Relaxed structures from a DFT study of interstitial H in amorphous In-Zn oxide (In:Zn = 1:5)

They can include metastable forms and reference structures, such as a clean host or a free molecule. Learned potentials proposed many of the starting structures, and made any amorphous part.

A periodic cell (HIn12O78Zn60, charge +1), relaxed in r2SCAN:
151
Lattice="12.2385 0 0 0 12.2385 0 0 0 12.2385" pbc="T T T"
O 11.388 2.977 0.078
Zn 7.606 3.364 0.068
Zn 6.119 6.481 0.066
O 9.216 10.165 0.051
O 2.135 1.617 0.194
Zn 10.243 4.682 0.225
O 11.723 8.712 0.344
Zn 0.908 6.363 0.418
Zn 1.147 12.229 0.581
Zn 6.345 0.233 0.691
Zn 4.121 2.008 0.749
Zn 0.941 3.044 0.718
O 1.989 4.744 0.726
In 10.067 1.563 0.92
O 6.462 2.129 0.956
O 11.389 12.118 1.05
Zn 10.621 7.466 1.335
O 9.023 3.603 1.427
O 11.472 5.734 1.44
Zn 0.997 9.172 1.386
O 4.517 0.183 1.535
Zn 3.703 10.636 1.538
O 6.837 10.727 1.712
O 1.854 7.458 1.842
O 1.847 10.846 1.765
In 3.98 7.174 1.944
O 8.905 8.088 1.906
Zn 8.721 10.093 1.911
O 5.989 6.219 2.065
O 4.252 3.044 2.485
Zn 2.67 4.157 2.536
Zn 7.415 2.038 2.622
Zn 5.605 4.383 2.642
O 0.987 3.16 2.73
O 9.137 1.148 2.828
O 4.386 9.064 2.768
Zn 7.549 7.139 2.909
Zn 11.062 11.494 2.87
Zn 8.902 4.489 3.048
Zn 11.853 4.518 2.967
H 0.769 10.403 3.04
O 12.188 9.849 3.123
Zn 4.434 1.08 3.272
O 3.468 5.734 3.525
Zn 1.604 6.714 3.642
In 6.08 10.334 3.604
O 9.407 10.632 3.656
O 7.084 3.755 3.778
O 6.355 0.853 3.904
Zn 1.068 1.689 3.994
O 11.698 0.624 4.136
O 8.707 6.086 4.144
O 10.41 3.901 4.156
O 7.089 8.563 4.174
Zn 10.308 2.035 4.264
O 2.89 0.947 4.418
Zn 8.337 12.233 4.403
O 0.227 5.693 4.481
Zn 3.609 9.038 4.597
O 4.428 10.842 4.82
O 1.943 8.136 4.935
Zn 0.217 9.063 4.878
Zn 6.275 2.328 5.115
Zn 10.57 6.011 5.071
In 9.092 9.139 5.137
Zn 2.541 11.499 5.25
Zn 4.372 5.155 5.276
O 10.916 7.996 5.5
O 7.223 11.008 5.494
O 0.763 10.774 5.638
O 9.502 0.942 5.723
O 1.187 2.603 5.721
O 4.718 3.286 5.689
In 7.793 4.843 5.67
Zn 0.963 4.521 5.837
Zn 6.26 7.857 5.825
Zn 3.084 2.374 5.851
O 6.047 5.932 6.133
In 11.222 11.959 6.067
Zn 5.513 11.713 6.23
O 4.329 8.199 6.285
O 2.794 5.222 6.459
Zn 2.556 7.141 6.541
O 7.501 2.953 6.558
O 9.52 5.484 6.732
O 7.904 8.419 6.771
O 9.933 10.406 6.793
O 3.028 11.075 7.229
O 5.243 1.017 7.331
Zn 11.793 7.976 7.295
Zn 8.756 1.583 7.379
O 0.086 4.193 7.537
In 7.894 10.526 7.55
Zn 1.162 10.856 7.62
O 0.112 0.327 7.726
Zn 0.64 2.254 7.711
Zn 5.892 2.867 7.699
Zn 8.95 7.087 7.774
O 1.216 7.124 7.923
Zn 3.417 0.545 7.991
Zn 10.399 4.301 7.985
In 4.21 9.39 8.02
O 2.7 2.317 8.058
Zn 3.3 4.232 8.066
O 5.809 10.693 8.064
Zn 5.823 6.178 8.203
O 0.131 9.546 8.431
O 8.037 0.145 8.624
O 9.901 2.54 8.633
O 5.14 4.441 8.582
O 10.48 7.723 8.737
Zn 10.435 9.751 8.847
O 7.604 6.47 9.022
In 0.781 5.431 9.121
O 5.195 7.827 9.146
In 5.908 0.25 9.37
O 8.375 9.643 9.439
O 6.569 2.258 9.586
Zn 1.173 8.434 9.62
Zn 7.04 8.283 9.696
O 2.908 9.26 9.655
Zn 12.177 0.114 9.761
O 0.463 2.012 9.817
O 2.431 4.459 9.839
O 11.101 4.983 9.8
O 3.757 0.324 9.944
Zn 8.481 2.202 9.978
O 10.672 11.205 10.144
Zn 11.1 3.047 10.324
In 2.509 2.168 10.353
Zn 5.596 3.737 10.373
Zn 10.94 6.9 10.443
Zn 8.311 5.469 10.452
In 8.641 11.435 10.671
O 0.696 6.922 10.76
Zn 4.077 8.173 10.837
Zn 2.929 10.944 10.791
O 9.055 3.807 10.995
O 1.049 11.316 11.063
O 6.534 11.554 11.187
O 4.11 3.142 11.413
O 6.655 4.893 11.495
Zn 3.285 4.96 11.541
O 8.843 1.077 11.574
O 9.505 6.61 11.689
O 6.761 8.207 11.696
Zn 11.25 10.496 11.928
O 4.114 9.823 12.015
O 4.113 6.678 12.084
Zn 8.67 8.315 12.094
Zn 6.042 9.933 12.221

A periodic cell (HIn12O78Zn60, charge +1), relaxed in HSE06:
151
Lattice="12.2385 0 0 0 12.2385 0 0 0 12.2385" pbc="T T T"
O 11.385 2.957 0.076
Zn 7.613 3.368 0.074
Zn 6.101 6.472 0.067
O 9.178 10.17 0.053
O 2.124 1.616 0.179
Zn 10.247 4.662 0.225
O 11.701 8.717 0.347
Zn 0.902 6.351 0.425
Zn 1.14 12.212 0.555
Zn 6.323 0.229 0.689
Zn 4.094 2.005 0.743
Zn 0.935 3.037 0.726
O 1.986 4.736 0.725
In 10.061 1.555 0.906
O 6.479 2.118 0.958
O 11.38 12.119 1.05
Zn 10.605 7.452 1.319
O 9.029 3.593 1.427
O 11.466 5.724 1.441
Zn 0.989 9.153 1.378
O 4.505 0.183 1.534
Zn 3.698 10.627 1.532
O 6.812 10.718 1.732
O 1.841 10.831 1.744
O 1.854 7.448 1.845
In 3.97 7.162 1.945
O 8.887 8.076 1.893
Zn 8.695 10.075 1.92
O 5.976 6.218 2.063
O 4.255 3.042 2.469
Zn 2.676 4.154 2.531
Zn 7.421 2.027 2.625
Zn 5.616 4.373 2.629
O 0.993 3.161 2.734
O 9.148 1.142 2.812
O 4.381 9.039 2.77
Zn 7.546 7.134 2.92
Zn 11.065 11.507 2.881
Zn 11.858 4.516 2.981
H 0.776 10.41 2.988
Zn 8.909 4.459 3.062
O 12.196 9.867 3.109
Zn 4.442 1.082 3.269
O 3.467 5.735 3.523
In 6.07 10.301 3.611
Zn 1.612 6.714 3.656
O 9.404 10.624 3.656
O 7.087 3.757 3.774
O 6.361 0.866 3.921
Zn 1.073 1.698 4.01
O 8.705 6.071 4.141
O 11.704 0.626 4.153
O 10.416 3.888 4.157
O 7.094 8.56 4.183
Zn 10.302 2.022 4.26
O 2.9 0.949 4.427
Zn 8.334 12.226 4.403
O 0.22 5.699 4.488
Zn 3.615 9.018 4.604
O 4.428 10.829 4.811
O 1.936 8.14 4.943
Zn 0.22 9.086 4.859
Zn 6.28 2.356 5.114
Zn 10.562 6.036 5.068
In 9.092 9.165 5.154
Zn 4.373 5.163 5.296
Zn 2.547 11.506 5.26
O 10.911 8.024 5.498
O 7.221 10.993 5.49
O 0.758 10.788 5.636
O 9.501 0.933 5.722
O 1.197 2.617 5.727
O 4.717 3.295 5.687
In 7.799 4.855 5.671
Zn 6.27 7.861 5.84
Zn 3.092 2.37 5.856
Zn 0.964 4.531 5.851
O 6.064 5.937 6.137
In 11.222 11.967 6.072
Zn 5.516 11.707 6.22
O 4.33 8.204 6.3
O 2.797 5.235 6.471
O 7.507 2.977 6.554
Zn 2.544 7.149 6.553
O 9.518 5.492 6.731
O 7.914 8.436 6.774
O 9.925 10.427 6.792
O 3.032 11.074 7.232
O 5.257 1.015 7.323
Zn 11.783 7.984 7.304
Zn 8.759 1.593 7.371
O 0.095 4.2 7.552
In 7.891 10.536 7.551
Zn 1.158 10.859 7.608
O 0.104 0.327 7.723
Zn 0.653 2.256 7.715
Zn 5.902 2.867 7.7
Zn 8.95 7.093 7.778
O 1.2 7.119 7.928
Zn 3.446 0.538 8.005
Zn 10.409 4.308 7.982
In 4.221 9.397 8.022
O 2.711 2.307 8.06
Zn 3.299 4.227 8.074
O 5.81 10.698 8.062
Zn 5.834 6.17 8.217
O 0.132 9.55 8.427
O 8.036 0.145 8.618
O 9.898 2.55 8.626
O 5.14 4.437 8.585
O 10.474 7.738 8.744
Zn 10.435 9.764 8.847
O 7.612 6.47 9.028
In 0.778 5.438 9.128
O 5.199 7.833 9.136
In 5.924 0.253 9.364
O 8.365 9.659 9.43
O 6.576 2.251 9.581
Zn 1.181 8.437 9.609
O 2.922 9.253 9.644
Zn 7.043 8.283 9.688
Zn 12.175 0.108 9.761
O 0.473 2.01 9.816
O 2.418 4.462 9.834
O 11.109 4.988 9.802
O 3.784 0.333 9.946
Zn 8.49 2.205 9.977
O 10.666 11.201 10.161
In 2.507 2.16 10.348
Zn 11.11 3.051 10.318
Zn 5.597 3.721 10.372
Zn 10.945 6.905 10.443
Zn 8.308 5.479 10.477
In 8.637 11.435 10.666
O 0.699 6.926 10.763
Zn 4.093 8.176 10.836
Zn 2.949 10.943 10.775
O 9.057 3.808 10.994
O 1.076 11.328 11.034
O 6.539 11.561 11.182
O 4.098 3.135 11.398
O 6.649 4.886 11.497
Zn 3.27 4.952 11.537
O 8.862 1.07 11.557
O 9.51 6.621 11.691
O 6.747 8.199 11.683
O 4.127 9.826 12.008
Zn 11.202 10.498 11.955
O 4.101 6.677 12.091
Zn 8.647 8.314 12.098
Zn 6.053 9.935 12.216

A periodic cell (HIn12O78Zn60, charge +1), relaxed in r2SCAN:
151
Lattice="12.2385 0 0 0 12.2385 0 0 0 12.2385" pbc="T T T"
Zn 7.617 3.361 0.043
Zn 8.76 8.163 0.007
Zn 6.129 9.893 0.021
Zn 6.143 6.447 0.061
O 9.107 10.104 0.083
O 2.08 1.623 0.158
O 11.352 3.067 0.181
O 11.817 8.747 0.288
Zn 10.206 4.832 0.357
Zn 0.853 6.451 0.452
Zn 1.118 0.023 0.625
Zn 6.314 0.216 0.686
Zn 4.122 2.023 0.723
Zn 0.935 3.083 0.725
O 1.948 4.795 0.732
In 10.069 1.567 0.948
O 6.46 2.113 0.904
O 11.391 12.069 1.073
O 8.979 3.67 1.424
O 4.476 0.196 1.498
O 11.455 5.914 1.561
Zn 0.987 9.239 1.587
Zn 3.667 10.636 1.557
O 6.824 10.748 1.743
Zn 10.881 7.823 1.846
O 1.812 10.917 1.802
In 3.998 7.191 1.939
O 1.886 7.491 1.86
O 8.953 8.103 1.994
Zn 8.694 10.105 1.98
O 6.005 6.237 2.065
O 4.248 3.053 2.461
Zn 2.668 4.174 2.521
Zn 7.359 2.07 2.601
O 0.99 3.177 2.739
Zn 5.576 4.421 2.669
O 9.08 1.192 2.802
O 4.383 9.084 2.771
Zn 7.565 7.135 2.936
Zn 11.306 11.222 2.895
Zn 11.857 4.558 2.955
O 11.766 9.285 2.985
Zn 8.895 4.479 3.085
Zn 4.41 1.083 3.247
O 3.502 5.729 3.518
Zn 1.617 6.704 3.634
In 6.073 10.341 3.635
O 9.424 10.663 3.697
O 7.053 3.767 3.789
O 6.32 0.862 3.881
Zn 1.047 1.669 3.962
O 11.706 0.543 4.052
O 10.433 3.871 4.132
Zn 10.329 1.996 4.19
O 8.711 6.08 4.18
O 7.087 8.57 4.187
Zn 8.34 0.004 4.369
O 2.87 0.931 4.394
O 0.239 5.699 4.495
Zn 3.615 9.031 4.604
Zn 0.215 9.021 4.747
O 4.408 10.843 4.833
O 1.954 8.128 4.931
Zn 6.259 2.324 5.109
Zn 10.582 6.006 5.1
In 9.138 9.12 5.129
Zn 2.503 11.472 5.204
Zn 4.376 5.15 5.286
O 7.209 11.046 5.496
O 10.92 7.967 5.567
O 0.722 10.723 5.575
O 9.514 0.951 5.684
O 1.169 2.573 5.702
O 4.697 3.274 5.693
In 7.787 4.841 5.692
Zn 3.067 2.359 5.813
Zn 0.964 4.498 5.813
Zn 6.278 7.852 5.839
In 11.197 11.935 6.006
O 6.041 5.929 6.148
Zn 5.498 11.73 6.226
O 4.337 8.194 6.296
O 2.785 5.209 6.452
Zn 2.56 7.13 6.526
O 7.487 2.941 6.552
O 9.521 5.461 6.746
O 7.931 8.417 6.764
O 9.948 10.404 6.816
O 2.998 11.074 7.223
O 5.23 1.029 7.332
Zn 8.764 1.58 7.34
Zn 11.814 8.012 7.317
O 0.083 4.19 7.514
In 7.897 10.517 7.53
Zn 1.128 10.858 7.586
O 0.065 0.328 7.687
Zn 0.607 2.26 7.683
Zn 5.887 2.875 7.701
Zn 8.988 7.087 7.775
O 1.238 7.131 7.926
Zn 3.41 0.543 7.981
Zn 10.395 4.258 7.977
In 4.219 9.392 8.02
O 2.652 2.3 8.078
Zn 3.286 4.215 8.056
O 5.81 10.704 8.056
Zn 5.827 6.181 8.225
O 0.17 9.567 8.514
O 8.062 0.138 8.623
O 9.919 2.489 8.603
O 5.122 4.442 8.583
O 10.503 7.731 8.764
Zn 10.449 9.74 8.879
O 7.621 6.46 9.003
In 0.755 5.422 9.102
O 5.234 7.85 9.163
In 5.941 0.26 9.35
O 8.402 9.652 9.422
O 6.578 2.262 9.581
Zn 1.251 8.362 9.595
Zn 11.921 0.282 9.663
Zn 7.106 8.254 9.745
O 2.944 9.284 9.694
O 0.379 2.064 9.836
O 2.407 4.456 9.827
O 11.072 5.01 9.758
O 3.813 0.378 9.935
Zn 8.497 2.154 9.954
In 2.461 2.194 10.333
O 10.737 11.164 10.251
Zn 11.037 3.141 10.421
Zn 5.573 3.719 10.377
Zn 8.34 5.406 10.394
Zn 10.954 6.918 10.492
In 8.632 11.399 10.675
O 0.714 6.895 10.753
Zn 4.129 8.167 10.848
H 0.818 10.625 10.776
Zn 3.213 10.981 10.783
O 1.258 11.475 10.917
O 9.07 3.745 10.97
O 6.531 11.537 11.182
O 4.067 3.161 11.407
O 6.667 4.876 11.454
Zn 3.237 4.986 11.538
O 8.927 1.032 11.551
O 9.479 6.505 11.648
O 6.833 8.171 11.733
O 4.134 6.671 12.084
O 4.184 9.817 12.052
Zn 11.046 10.45 12.118

A periodic cell (HIn12O78Zn60, charge +1), relaxed in HSE06:
151
Lattice="12.2385 0 0 0 12.2385 0 0 0 12.2385" pbc="T T T"
Zn 7.625 3.368 0.049
Zn 8.746 8.162 0.009
Zn 6.141 9.896 0.016
O 2.07 1.624 0.14
Zn 6.128 6.442 0.062
O 9.089 10.109 0.083
O 11.348 3.054 0.183
O 11.8 8.751 0.285
Zn 10.205 4.831 0.362
Zn 0.851 6.444 0.461
Zn 1.114 0.014 0.602
Zn 6.3 0.214 0.684
Zn 4.099 2.02 0.716
Zn 0.93 3.08 0.733
O 1.948 4.788 0.732
In 10.066 1.564 0.931
O 6.478 2.104 0.906
O 11.388 12.075 1.071
O 8.982 3.674 1.423
O 4.471 0.198 1.498
Zn 3.675 10.628 1.548
O 11.455 5.909 1.567
Zn 0.977 9.231 1.58
Zn 10.876 7.825 1.839
O 6.805 10.738 1.763
O 1.819 10.903 1.758
In 3.99 7.18 1.939
O 1.889 7.486 1.863
O 8.945 8.095 1.987
Zn 8.675 10.089 1.984
O 5.995 6.238 2.064
O 4.254 3.052 2.446
Zn 2.675 4.171 2.516
Zn 7.367 2.06 2.603
O 0.998 3.177 2.742
Zn 5.591 4.411 2.652
O 9.094 1.19 2.781
O 4.382 9.06 2.773
Zn 7.566 7.13 2.947
Zn 11.301 11.233 2.894
Zn 11.862 4.555 2.97
O 11.766 9.294 2.98
Zn 8.904 4.448 3.102
Zn 4.422 1.085 3.244
O 3.499 5.731 3.517
Zn 1.621 6.708 3.645
In 6.066 10.306 3.641
O 9.416 10.656 3.699
O 7.058 3.768 3.786
O 6.33 0.876 3.898
Zn 1.055 1.676 3.977
O 11.715 0.54 4.067
O 10.442 3.853 4.133
Zn 10.326 1.979 4.184
O 8.708 6.064 4.18
O 7.092 8.564 4.197
O 2.882 0.93 4.403
Zn 8.334 12.236 4.369
O 0.233 5.706 4.503
Zn 3.62 9.011 4.609
Zn 0.208 9.034 4.742
O 4.41 10.827 4.825
O 1.946 8.133 4.938
Zn 6.262 2.353 5.107
Zn 10.573 6.028 5.1
In 9.133 9.148 5.15
Zn 2.511 11.478 5.22
Zn 4.376 5.16 5.304
O 7.206 11.028 5.493
O 10.907 7.991 5.571
O 0.717 10.732 5.575
O 9.512 0.939 5.68
O 1.182 2.585 5.707
O 4.695 3.285 5.692
In 7.79 4.853 5.695
Zn 3.076 2.355 5.816
Zn 0.967 4.507 5.826
Zn 6.285 7.856 5.853
In 11.197 11.94 6.008
O 6.055 5.934 6.152
Zn 5.501 11.723 6.219
O 4.335 8.198 6.311
O 7.491 2.963 6.549
O 2.789 5.221 6.463
Zn 2.546 7.136 6.534
O 9.516 5.467 6.745
O 7.935 8.435 6.77
O 9.939 10.425 6.816
O 3 11.073 7.227
O 5.238 1.024 7.325
Zn 8.765 1.588 7.329
Zn 11.802 8.015 7.329
O 0.092 4.195 7.525
In 7.892 10.528 7.535
Zn 1.124 10.859 7.576
O 0.06 0.329 7.677
Zn 0.621 2.264 7.686
Zn 5.897 2.871 7.704
Zn 8.986 7.091 7.779
O 1.22 7.122 7.929
Zn 3.434 0.535 8
Zn 10.405 4.262 7.974
In 4.228 9.396 8.023
O 2.66 2.291 8.085
Zn 3.287 4.211 8.063
O 5.808 10.708 8.057
Zn 5.836 6.172 8.239
O 0.172 9.57 8.513
O 8.056 0.139 8.617
O 9.914 2.494 8.593
O 5.123 4.436 8.585
O 10.494 7.746 8.772
Zn 10.446 9.752 8.876
O 7.626 6.461 9.008
In 0.753 5.424 9.109
O 5.236 7.855 9.157
In 5.951 0.259 9.348
O 8.391 9.668 9.417
Zn 11.916 0.285 9.649
O 6.58 2.251 9.578
Zn 1.255 8.359 9.585
Zn 7.107 8.255 9.739
O 2.952 9.274 9.681
O 0.383 2.064 9.835
O 2.395 4.457 9.823
O 11.079 5.014 9.756
O 3.831 0.376 9.943
Zn 8.502 2.152 9.95
In 2.457 2.195 10.327
O 10.73 11.168 10.251
Zn 11.037 3.147 10.421
Zn 5.575 3.704 10.376
Zn 8.336 5.414 10.417
Zn 10.958 6.919 10.489
H 0.808 10.633 10.748
In 8.632 11.399 10.675
O 0.717 6.894 10.754
Zn 4.143 8.171 10.848
Zn 3.209 10.974 10.77
O 1.256 11.473 10.892
O 9.07 3.742 10.965
O 6.541 11.544 11.179
O 4.056 3.156 11.393
O 8.95 1.025 11.534
O 6.66 4.87 11.456
Zn 3.224 4.98 11.536
O 9.486 6.509 11.65
O 6.826 8.165 11.724
O 4.199 9.822 12.038
O 4.125 6.672 12.09
Zn 11.027 10.455 12.12

A periodic cell (HIn12O78Zn60, charge +1), relaxed in r2SCAN:
151
Lattice="12.2385 0 0 0 12.2385 0 0 0 12.2385" pbc="T T T"
Zn 6.125 6.494 0.049
Zn 6.027 9.953 0.015
O 9.221 10.068 0.013
Zn 7.597 3.468 0.126
O 2.033 1.567 0.209
O 11.32 3.01 0.175
Zn 10.215 4.799 0.341
O 11.83 8.647 0.322
Zn 6.997 0.291 0.468
Zn 0.796 6.505 0.454
Zn 0.995 12.196 0.557
Zn 4.556 2.244 0.71
Zn 0.916 3.045 0.738
O 1.885 4.802 0.722
O 6.505 2.078 0.925
In 10.061 1.532 0.994
O 11.305 12.029 1.076
H 3.215 0.578 1.175
O 4.119 0.331 1.484
O 8.979 3.673 1.466
O 11.415 5.894 1.569
Zn 0.949 9.249 1.608
Zn 3.58 10.521 1.569
O 6.843 10.876 1.668
In 3.984 7.212 1.927
O 1.881 7.494 1.884
Zn 10.839 7.812 1.856
Zn 8.732 10.129 1.884
O 1.761 10.937 1.868
O 8.92 8.12 1.974
O 5.995 6.296 2.062
O 4.279 3.13 2.457
Zn 2.645 4.185 2.48
Zn 7.316 2.105 2.694
O 4.413 9.105 2.749
O 0.978 3.185 2.751
Zn 5.519 4.564 2.831
O 9.028 1.215 2.856
Zn 7.535 7.193 2.939
Zn 11.3 11.202 2.882
Zn 11.852 4.568 2.963
O 11.73 9.26 3.005
Zn 8.87 4.543 3.091
Zn 4.315 1.226 3.284
O 3.544 5.711 3.508
Zn 1.622 6.688 3.647
In 6.106 10.469 3.597
O 9.394 10.643 3.65
O 6.177 0.878 3.828
O 7.024 3.786 3.827
O 11.661 0.549 4.043
Zn 0.999 1.682 3.982
O 10.404 3.913 4.15
Zn 10.325 2.036 4.229
O 8.661 6.115 4.203
O 7.054 8.652 4.161
O 2.809 0.958 4.425
Zn 8.435 12.227 4.399
O 0.25 5.686 4.513
Zn 3.648 9.026 4.597
Zn 0.22 8.992 4.747
O 4.395 10.852 4.787
O 1.976 8.121 4.927
Zn 10.564 5.961 5.114
In 9.157 9.081 5.073
Zn 2.486 11.457 5.143
Zn 6.219 2.269 5.152
Zn 4.352 5.124 5.334
O 10.916 7.92 5.545
O 0.716 10.717 5.521
O 7.185 11.148 5.477
O 9.544 0.98 5.727
O 1.089 2.56 5.737
O 4.645 3.237 5.671
In 7.762 4.818 5.712
Zn 6.268 7.856 5.792
Zn 2.995 2.35 5.89
Zn 0.925 4.484 5.857
In 11.223 11.944 6.021
O 6.024 5.929 6.14
Zn 5.427 11.716 6.227
O 4.338 8.178 6.287
O 2.762 5.189 6.472
Zn 2.548 7.119 6.534
O 7.451 2.904 6.567
O 7.93 8.401 6.704
O 9.921 10.402 6.741
O 9.492 5.426 6.764
O 3.012 11.047 7.178
Zn 11.816 7.912 7.287
O 5.182 1.008 7.355
Zn 8.747 1.557 7.38
In 7.87 10.507 7.472
Zn 1.15 10.795 7.524
O 0.041 4.171 7.557
O 0.121 0.277 7.696
Zn 0.578 2.231 7.742
Zn 5.857 2.833 7.728
Zn 8.948 7.084 7.767
O 1.236 7.09 7.936
Zn 3.342 0.508 7.999
Zn 10.356 4.243 8.028
In 4.198 9.365 8.019
O 5.79 10.675 8.014
O 2.639 2.287 8.075
Zn 3.251 4.2 8.091
Zn 5.805 6.183 8.204
O 0.139 9.512 8.387
O 8.023 0.116 8.623
O 5.109 4.433 8.558
O 9.857 2.477 8.676
O 10.494 7.677 8.74
Zn 10.438 9.708 8.754
O 7.598 6.429 9.005
In 0.728 5.411 9.134
O 5.206 7.827 9.168
In 5.872 0.207 9.343
O 8.378 9.58 9.328
O 6.515 2.214 9.631
Zn 1.163 8.418 9.616
Zn 12.167 0.071 9.725
O 2.904 9.249 9.661
O 0.394 1.985 9.848
O 2.375 4.422 9.849
O 11.051 4.953 9.825
Zn 7.069 8.234 9.75
O 3.718 0.3 9.946
Zn 8.427 2.096 10.022
O 10.679 11.139 10.104
Zn 5.562 3.757 10.345
In 2.456 2.126 10.403
Zn 11.043 3.047 10.404
Zn 8.332 5.362 10.383
Zn 10.912 6.891 10.486
In 8.659 11.297 10.585
O 0.675 6.901 10.738
Zn 4.072 8.174 10.843
Zn 2.898 10.926 10.797
O 9.017 3.683 11.006
O 1.015 11.276 11.049
O 6.554 11.472 11.104
O 4.061 3.182 11.396
O 6.627 4.892 11.473
Zn 3.18 5.002 11.539
O 9.435 6.475 11.644
O 8.722 0.905 11.728
O 6.799 8.225 11.741
Zn 11.27 10.372 11.87
O 4.095 9.831 12.046
O 4.108 6.674 12.078
Zn 8.749 8.166 12.215

A periodic cell (HIn12O78Zn60, charge +1), relaxed in HSE06:
151
Lattice="12.2385 0 0 0 12.2385 0 0 0 12.2385" pbc="T T T"
Zn 6.038 9.956 0.009
O 9.182 10.079 0.014
Zn 7.603 3.462 0.125
Zn 6.11 6.484 0.052
O 2.036 1.563 0.2
O 11.316 2.989 0.177
Zn 10.212 4.791 0.342
O 11.8 8.66 0.307
Zn 7.003 0.283 0.459
Zn 0.802 6.479 0.461
Zn 1 12.18 0.531
Zn 4.553 2.233 0.704
Zn 0.913 3.03 0.747
O 1.89 4.784 0.722
O 6.505 2.067 0.919
In 10.056 1.524 0.98
O 11.303 12.033 1.072
H 3.207 0.58 1.181
O 4.105 0.331 1.492
O 8.978 3.671 1.462
O 11.418 5.885 1.568
Zn 0.937 9.23 1.59
Zn 3.58 10.512 1.561
O 6.826 10.868 1.688
Zn 10.836 7.808 1.843
O 1.759 10.915 1.833
In 3.977 7.2 1.926
O 1.883 7.481 1.881
Zn 8.712 10.112 1.895
O 8.914 8.111 1.966
O 5.986 6.299 2.061
O 4.289 3.127 2.447
Zn 2.654 4.174 2.476
Zn 7.307 2.092 2.69
O 4.405 9.084 2.747
O 9.029 1.21 2.835
O 0.984 3.183 2.754
Zn 5.523 4.562 2.822
Zn 7.539 7.186 2.948
Zn 11.309 11.206 2.881
Zn 11.856 4.564 2.976
O 11.733 9.26 2.995
Zn 8.875 4.505 3.106
Zn 4.319 1.222 3.285
O 3.545 5.711 3.504
In 6.097 10.431 3.602
Zn 1.627 6.691 3.656
O 9.397 10.633 3.654
O 7.025 3.788 3.825
O 6.18 0.894 3.851
Zn 1.005 1.689 3.998
O 11.667 0.546 4.055
O 10.411 3.895 4.149
Zn 10.316 2.018 4.222
O 8.659 6.096 4.2
O 7.057 8.643 4.168
O 2.817 0.96 4.44
Zn 8.432 12.219 4.392
O 0.241 5.692 4.517
Zn 3.65 9.01 4.601
Zn 0.213 9.003 4.739
O 4.397 10.84 4.777
O 1.968 8.125 4.933
Zn 6.218 2.308 5.148
Zn 10.553 5.981 5.109
In 9.155 9.109 5.096
Zn 2.493 11.465 5.163
Zn 4.35 5.138 5.356
O 0.709 10.725 5.52
O 7.185 11.126 5.466
O 10.903 7.943 5.551
O 9.54 0.967 5.721
O 1.095 2.576 5.74
O 4.64 3.253 5.674
In 7.766 4.832 5.714
Zn 6.275 7.861 5.806
Zn 2.999 2.352 5.896
Zn 0.925 4.496 5.87
In 11.221 11.95 6.021
O 6.038 5.935 6.144
Zn 5.438 11.715 6.212
O 4.335 8.185 6.3
O 2.762 5.204 6.486
Zn 2.532 7.129 6.545
O 7.456 2.929 6.564
O 7.935 8.419 6.709
O 9.913 10.424 6.743
O 9.489 5.434 6.763
O 3.011 11.047 7.183
O 5.195 1.006 7.345
Zn 11.801 7.919 7.303
Zn 8.751 1.569 7.37
In 7.867 10.518 7.474
Zn 1.141 10.799 7.513
O 0.051 4.18 7.572
O 0.11 0.279 7.687
Zn 0.592 2.235 7.745
Zn 5.866 2.834 7.727
Zn 8.948 7.09 7.773
O 1.218 7.086 7.943
Zn 3.37 0.504 8.009
Zn 10.368 4.252 8.027
In 4.208 9.374 8.02
O 5.79 10.683 8.01
O 2.65 2.28 8.073
Zn 3.251 4.196 8.1
Zn 5.814 6.176 8.217
O 0.138 9.517 8.388
O 8.022 0.117 8.615
O 5.109 4.43 8.561
O 9.855 2.485 8.668
O 10.484 7.695 8.753
Zn 10.438 9.724 8.759
O 7.603 6.431 9.01
In 0.73 5.416 9.144
O 5.209 7.835 9.159
In 5.886 0.211 9.334
O 8.367 9.597 9.32
O 6.522 2.207 9.622
Zn 1.169 8.42 9.609
O 2.916 9.243 9.648
Zn 12.164 0.071 9.719
Zn 7.069 8.236 9.743
O 0.406 1.986 9.847
O 2.365 4.423 9.847
O 11.061 4.96 9.827
O 3.742 0.309 9.946
Zn 8.436 2.099 10.017
O 10.667 11.147 10.117
Zn 5.565 3.742 10.342
In 2.457 2.117 10.403
Zn 11.053 3.056 10.402
Zn 8.33 5.373 10.409
Zn 10.921 6.899 10.492
In 8.652 11.298 10.578
O 0.683 6.901 10.743
Zn 4.087 8.178 10.842
Zn 2.914 10.926 10.78
O 9.02 3.682 11.002
O 1.038 11.292 11.017
O 6.558 11.477 11.093
O 4.057 3.172 11.384
O 6.624 4.884 11.474
Zn 3.174 4.99 11.538
O 9.443 6.482 11.647
O 8.726 0.898 11.722
O 6.789 8.216 11.731
Zn 11.223 10.389 11.894
O 4.108 9.836 12.037
O 4.1 6.674 12.083
Zn 8.731 8.165 12.218
